Relaxed point defects in Cs2K2TeO5 (P42/mnm)

Each is one defect in a periodic cell, named by the atoms that it adds and removes. Nearby atoms may have rearranged, and its site needn't be the most stable one. Unless it was free, the lattice is the bulk crystal's, which may come from another functional.

One interstitial Si atom (Cs16K16O40SiTe8), relaxed in r2SCAN with the lattice free:
81
Lattice="-9.1897 -9.3028 0.0127 -9.2936 9.4067 -0.148 27.6556 -0.0732 -9.4788" pbc="T T T"
Te 12.056 -2.854 -9.552
O 13.743 2.182 -9.59
O 16.247 4.6 -9.596
Cs 16.961 7.682 -9.606
O 23.116 -2.321 -9.468
O 10.773 -1.485 -9.546
Cs 19.833 1.498 -9.453
O 22.936 2.196 -9.513
O 20.507 4.7 -9.549
O 15.421 2.955 -7.66
O 12.124 6.363 -7.729
O 15.431 -6.324 -7.604
O 12.18 -2.961 -7.631
K 12.546 3.584 -7.587
K 14.963 -3.544 -7.45
K 14.931 5.786 -7.527
K 12.634 -5.822 -7.438
Cs 9.075 4.988 -7.448
Cs 13.968 -0.108 -7.305
Cs 4.508 0.043 -7.255
Cs 9.207 -4.616 -7.158
K 7.823 1.134 -6.95
O 10.372 2.004 -6.969
K 10.311 8.214 -6.942
K 10.395 -1.103 -6.756
K 17.272 1.124 -6.817
O 7.585 -1.707 -6.706
O 16.764 -1.679 -6.654
O 10.867 -7.731 -6.621
Si 10.282 2.605 -5.485
O 2.024 -5.431 -5.15
O 0.005 -2.297 -4.869
O -0.063 2.554 -4.865
Cs 3.13 6.062 -4.875
O 6.163 6.207 -4.861
O 6.2 -3.208 -4.772
Cs 3.17 -2.893 -4.814
O 9.227 -2.529 -4.777
Te 7.467 -1.828 -4.778
Te -1.78 -1.695 -4.847
O 6.668 -0.108 -4.781
O -2.477 0.061 -4.83
O 2.443 0.067 -4.833
Te 1.684 1.803 -4.845
O 8.839 2.591 -4.817
O 3.008 3.115 -4.841
Cs 6.014 3.158 -4.825
Cs 6.27 -6.19 -4.737
O 12.057 -0.605 -4.698
Te 2.833 -8.076 -4.242
O -1.706 7.71 -2.997
O -1.663 -1.63 -2.909
O 1.541 1.692 -2.926
K -1.075 -8.185 -2.762
K -8.061 -1.312 -2.76
K -1.209 1.192 -2.772
K 1.157 -1.112 -2.728
O -7.242 1.294 -2.655
Cs 0.051 -4.544 -2.645
Cs -0.03 4.641 -2.472
Cs 4.654 -0.003 -2.357
K -3.502 5.872 -2.178
K -5.752 -5.841 -2.07
K -3.402 -3.566 -2.095
Cs -4.36 -0.133 -2.054
O -3.059 3.04 -1.986
K -5.82 3.616 -2.025
O -6.317 6.411 -2.012
O -2.947 -6.39 -1.894
O -6.178 -3.029 -1.938
Cs -7.765 -7.789 -0.074
O -11.381 -4.635 -0.074
O -13.815 -2.123 -0.088
Cs -10.734 -1.469 -0.107
O -10.863 1.538 -0.105
O -1.715 1.499 -0.074
Te -12.136 2.921 -0.115
Te -2.941 2.922 -0.058
O -7.076 -4.638 -0.027
Te -6.326 -2.897 -0.022
O -7.649 -1.563 -0.045
